Relaxed structures from a DFT study of SiHCl adsorbed on Ni/Si-terminated NiSi(111)

They can include metastable forms and reference structures, such as a clean host or a free molecule. Learned potentials proposed many of the starting structures, and made any amorphous part.

A slab (ClHNi42Si49), relaxed in rev-vdW-DF2 with the first 51 atoms held:
93
Lattice="12.2077 0 0 -3.6401 9.4845 0 0 0 25" pbc="T T F"
Si 10.925 0.632 6
Si 5.643 3.794 6
Si 0.36 6.955 6
Ni 10.224 2.833 6.214
Ni 4.942 5.995 6.214
Ni -0.341 9.156 6.214
Si 5.426 0.475 6.349
Si 0.144 3.637 6.349
Si 7.069 6.798 6.349
Si 1.746 1.488 6.425
Si 8.671 4.65 6.425
Si 3.389 7.811 6.425
Ni 3.874 2.291 6.56
Ni -1.409 5.453 6.56
Ni 5.516 8.614 6.56
Si 8.455 1.331 6.774
Si 3.172 4.492 6.774
Si -2.11 7.654 6.774
Ni 6.365 2.25 7.511
Ni 1.083 5.412 7.511
Ni 8.008 8.573 7.511
Ni -0.119 1.743 7.78
Ni 6.806 4.905 7.78
Ni 1.523 8.066 7.78
Si 9.998 2.662 8.517
Si 4.716 5.824 8.517
Si -0.567 8.985 8.517
Ni 2.372 1.702 8.731
Ni 9.297 4.863 8.731
Ni 4.015 8.025 8.731
Si 6.102 0.357 8.942
Si 4.499 2.505 8.866
Si 0.82 3.518 8.942
Si -0.783 5.667 8.866
Si 7.745 6.68 8.942
Si 6.142 8.828 8.866
Ni 8.229 1.16 9.077
Ni 2.947 4.321 9.077
Ni -2.336 7.483 9.077
Si 0.603 0.2 9.291
Si 7.528 3.361 9.291
Si 2.246 6.522 9.291
Ni 10.721 1.119 10.028
Ni 5.438 4.28 10.028
Ni 0.156 7.441 10.028
Ni 4.236 0.612 10.296
Ni -1.046 3.773 10.296
Ni 5.879 6.934 10.296
Si 2.147 1.531 11.033
Si 9.072 4.692 11.033
Si 3.789 7.854 11.033
Ni 6.735 0.559 11.209
Ni 1.434 3.728 11.236
Ni 8.356 6.887 11.26
Si 8.867 1.357 11.414
Si 3.564 4.495 11.398
Si -1.708 7.661 11.418
Si 5.178 2.362 11.476
Si -0.1 5.531 11.502
Si 6.81 8.699 11.475
Ni 0.376 0.007 11.583
Ni 7.308 3.167 11.573
Ni 2.038 6.36 11.614
Si -0.317 2.229 11.794
Si 6.62 5.383 11.778
Si 1.321 8.564 11.793
Ni 4.493 6.268 12.511
Ni -0.814 9.456 12.539
Ni 9.774 3.149 12.551
Ni 3.289 2.586 12.833
Ni 4.919 8.94 12.822
Ni -1.988 5.779 12.874
Si 6.556 0.313 13.594
Si 1.296 3.455 13.638
Ni 5.725 2.52 13.705
Ni 0.478 5.694 13.739
Si 8.163 6.604 13.668
Ni 7.345 8.829 13.709
Si 0.918 0.022 13.936
Si 7.86 3.193 13.935
Si 9.506 1.233 14.015
Ni -0.491 1.862 13.985
Si 4.21 4.367 13.967
Ni 6.416 5.018 13.956
Ni 1.123 8.19 13.966
Si 2.632 6.369 14.081
Si -1.068 7.56 14.051
Si 4.195 0.902 14.232
Si -1.055 4.076 14.232
Si 5.749 7.252 14.257
Si 3.978 7.31 15.835
H 3.662 8.674 16.373
Cl 4.059 6.057 17.499

A slab (ClHNi42Si49), relaxed in rev-vdW-DF2 with the first 51 atoms held:
93
Lattice="12.2077 0 0 -3.6401 9.4845 0 0 0 25" pbc="T T F"
Si 10.925 0.632 6
Si 5.643 3.794 6
Si 0.36 6.955 6
Ni 10.224 2.833 6.214
Ni 4.942 5.995 6.214
Ni -0.341 9.156 6.214
Si 5.426 0.475 6.349
Si 0.144 3.637 6.349
Si 7.069 6.798 6.349
Si 1.746 1.488 6.425
Si 8.671 4.65 6.425
Si 3.389 7.811 6.425
Ni 3.874 2.291 6.56
Ni -1.409 5.453 6.56
Ni 5.516 8.614 6.56
Si 8.455 1.331 6.774
Si 3.172 4.492 6.774
Si -2.11 7.654 6.774
Ni 6.365 2.25 7.511
Ni 1.083 5.412 7.511
Ni 8.008 8.573 7.511
Ni -0.119 1.743 7.78
Ni 6.806 4.905 7.78
Ni 1.523 8.066 7.78
Si 9.998 2.662 8.517
Si 4.716 5.824 8.517
Si -0.567 8.985 8.517
Ni 2.372 1.702 8.731
Ni 9.297 4.863 8.731
Ni 4.015 8.025 8.731
Si 6.102 0.357 8.942
Si 4.499 2.505 8.866
Si 0.82 3.518 8.942
Si -0.783 5.667 8.866
Si 7.745 6.68 8.942
Si 6.142 8.828 8.866
Ni 8.229 1.16 9.077
Ni 2.947 4.321 9.077
Ni -2.336 7.483 9.077
Si 0.603 0.2 9.291
Si 7.528 3.361 9.291
Si 2.246 6.522 9.291
Ni 10.721 1.119 10.028
Ni 5.438 4.28 10.028
Ni 0.156 7.441 10.028
Ni 4.236 0.612 10.296
Ni -1.046 3.773 10.296
Ni 5.879 6.934 10.296
Si 2.147 1.531 11.033
Si 9.072 4.692 11.033
Si 3.789 7.854 11.033
Ni 6.724 0.558 11.236
Ni 1.427 3.722 11.244
Ni 8.357 6.883 11.247
Si 8.859 1.352 11.408
Si 3.572 4.495 11.419
Si -1.712 7.678 11.407
Si 5.165 2.37 11.495
Si -0.114 5.543 11.463
Si 6.799 8.693 11.454
Ni 0.373 0.015 11.577
Ni 7.313 3.167 11.585
Ni 2.02 6.325 11.583
Si -0.326 2.229 11.8
Si 6.597 5.38 11.797
Si 1.327 8.548 11.789
Ni 4.48 6.291 12.538
Ni -0.79 9.459 12.53
Ni 9.77 3.136 12.577
Ni -2.002 5.796 12.819
Ni 3.269 2.615 12.869
Ni 4.931 8.928 12.864
Si 6.552 0.272 13.638
Si 1.213 3.439 13.628
Si 8.195 6.547 13.645
Ni 7.393 8.773 13.649
Ni 5.733 2.508 13.719
Ni 0.436 5.681 13.696
Si 2.572 6.346 13.942
Si -2.686 9.477 13.933
Si 9.521 1.208 13.965
Ni -0.5 1.785 14.024
Si 7.867 3.226 13.959
Si 4.205 4.391 14.037
Ni 6.408 5.008 13.99
Si -1.054 7.558 14.025
Ni 1.149 8.176 13.979
Si 4.198 0.901 14.228
Si 5.844 7.213 14.22
Si -1.173 4.193 14.283
Si 11.011 2.681 16.028
H 9.745 2.469 16.794
Cl 0.306 2.819 17.459

A slab (ClHNi42Si49), relaxed in rev-vdW-DF2 with the first 51 atoms held:
93
Lattice="12.2077 0 0 -3.6401 9.4845 0 0 0 25" pbc="T T F"
Si 10.925 0.632 6
Si 5.643 3.794 6
Si 0.36 6.955 6
Ni 10.224 2.833 6.214
Ni 4.942 5.995 6.214
Ni -0.341 9.156 6.214
Si 5.426 0.475 6.349
Si 0.144 3.637 6.349
Si 7.069 6.798 6.349
Si 1.746 1.488 6.425
Si 8.671 4.65 6.425
Si 3.389 7.811 6.425
Ni 3.874 2.291 6.56
Ni -1.409 5.453 6.56
Ni 5.516 8.614 6.56
Si 8.455 1.331 6.774
Si 3.172 4.492 6.774
Si -2.11 7.654 6.774
Ni 6.365 2.25 7.511
Ni 1.083 5.412 7.511
Ni 8.008 8.573 7.511
Ni -0.119 1.743 7.78
Ni 6.806 4.905 7.78
Ni 1.523 8.066 7.78
Si 9.998 2.662 8.517
Si 4.716 5.824 8.517
Si -0.567 8.985 8.517
Ni 2.372 1.702 8.731
Ni 9.297 4.863 8.731
Ni 4.015 8.025 8.731
Si 6.102 0.357 8.942
Si 4.499 2.505 8.866
Si 0.82 3.518 8.942
Si -0.783 5.667 8.866
Si 7.745 6.68 8.942
Si 6.142 8.828 8.866
Ni 8.229 1.16 9.077
Ni 2.947 4.321 9.077
Ni -2.336 7.483 9.077
Si 0.603 0.2 9.291
Si 7.528 3.361 9.291
Si 2.246 6.522 9.291
Ni 10.721 1.119 10.028
Ni 5.438 4.28 10.028
Ni 0.156 7.441 10.028
Ni 4.236 0.612 10.296
Ni -1.046 3.773 10.296
Ni 5.879 6.934 10.296
Si 2.147 1.531 11.033
Si 9.072 4.692 11.033
Si 3.789 7.854 11.033
Ni 6.715 0.543 11.235
Ni 1.444 3.718 11.221
Ni 8.375 6.885 11.208
Si 8.857 1.34 11.418
Si 3.586 4.512 11.434
Si -1.692 7.649 11.431
Si 5.179 2.37 11.463
Si -0.094 5.51 11.544
Ni 2.025 6.309 11.546
Si 6.806 8.687 11.498
Ni 0.38 -0.001 11.574
Ni 7.315 3.166 11.574
Si -0.343 2.211 11.772
Si 6.635 5.395 11.787
Si 1.287 8.541 11.797
Ni 9.77 3.146 12.547
Ni 4.496 6.301 12.587
Ni -0.828 9.47 12.565
Ni 3.297 2.618 12.815
Ni -1.942 5.756 12.914
Ni 4.907 8.935 12.876
Si 6.528 0.329 13.632
Si 1.237 3.312 13.554
Si 8.215 6.622 13.608
Ni 5.736 2.553 13.695
Si 2.628 6.883 13.714
Ni 7.337 8.852 13.728
Si 7.874 3.224 13.947
Ni 0.637 5.63 13.87
Si 0.895 0.042 13.957
Si 9.469 1.25 14.032
Ni -0.535 1.857 13.97
Ni 6.457 5.039 13.982
Ni 1.017 8.34 14.021
Si 4.275 4.372 14.059
Si -1.109 7.566 14.057
Si 4.149 1.032 14.254
Si -1.08 4.068 14.281
Si 5.86 7.223 14.283
Si 2.364 4.888 15.392
H 2.004 3.669 16.199
Cl 2.796 6.297 16.921

A slab (ClHNi42Si49), relaxed in rev-vdW-DF2 with the first 51 atoms held:
93
Lattice="12.2077 0 0 -3.6401 9.4845 0 0 0 25" pbc="T T F"
Si 10.925 0.632 6
Si 5.643 3.794 6
Si 0.36 6.955 6
Ni 10.224 2.833 6.214
Ni 4.942 5.995 6.214
Ni -0.341 9.156 6.214
Si 5.426 0.475 6.349
Si 0.144 3.637 6.349
Si 7.069 6.798 6.349
Si 1.746 1.488 6.425
Si 8.671 4.65 6.425
Si 3.389 7.811 6.425
Ni 3.874 2.291 6.56
Ni -1.409 5.453 6.56
Ni 5.516 8.614 6.56
Si 8.455 1.331 6.774
Si 3.172 4.492 6.774
Si -2.11 7.654 6.774
Ni 6.365 2.25 7.511
Ni 1.083 5.412 7.511
Ni 8.008 8.573 7.511
Ni -0.119 1.743 7.78
Ni 6.806 4.905 7.78
Ni 1.523 8.066 7.78
Si 9.998 2.662 8.517
Si 4.716 5.824 8.517
Si -0.567 8.985 8.517
Ni 2.372 1.702 8.731
Ni 9.297 4.863 8.731
Ni 4.015 8.025 8.731
Si 6.102 0.357 8.942
Si 4.499 2.505 8.866
Si 0.82 3.518 8.942
Si -0.783 5.667 8.866
Si 7.745 6.68 8.942
Si 6.142 8.828 8.866
Ni 8.229 1.16 9.077
Ni 2.947 4.321 9.077
Ni -2.336 7.483 9.077
Si 0.603 0.2 9.291
Si 7.528 3.361 9.291
Si 2.246 6.522 9.291
Ni 10.721 1.119 10.028
Ni 5.438 4.28 10.028
Ni 0.156 7.441 10.028
Ni 4.236 0.612 10.296
Ni -1.046 3.773 10.296
Ni 5.879 6.934 10.296
Si 2.147 1.531 11.033
Si 9.072 4.692 11.033
Si 3.789 7.854 11.033
Ni 6.714 0.56 11.248
Ni 1.442 3.719 11.236
Ni 8.353 6.883 11.242
Si 8.854 1.355 11.407
Si 3.576 4.513 11.408
Si -1.711 7.656 11.419
Si 5.156 2.371 11.454
Si -0.117 5.531 11.495
Si 6.812 8.704 11.463
Ni 0.378 0.002 11.583
Ni 7.298 3.177 11.577
Ni 2.03 6.328 11.584
Si -0.315 2.225 11.789
Si 6.599 5.39 11.799
Si 1.314 8.542 11.798
Ni 9.776 3.136 12.529
Ni -0.802 9.453 12.537
Ni 4.487 6.297 12.577
Ni 4.923 8.957 12.82
Ni 3.289 2.605 12.865
Ni -2.014 5.776 12.869
Si 6.552 0.222 13.646
Ni 5.751 2.448 13.649
Si 1.269 3.434 13.638
Si 8.14 6.602 13.627
Ni 0.45 5.668 13.719
Ni 7.361 8.842 13.697
Si 0.931 0.022 13.942
Si 7.88 3.151 13.934
Si 9.512 1.235 14.025
Ni -0.492 1.852 13.979
Si 4.239 4.369 13.967
Ni 6.426 4.945 14.024
Si 2.584 6.386 13.958
Si -1.078 7.552 14.036
Ni 1.125 8.168 13.99
Si 4.201 0.889 14.219
Si -1.086 4.061 14.228
Si 5.753 7.353 14.282
Si 5.742 5.846 16.028
H 4.482 5.629 16.801
Cl 7.256 5.998 17.445
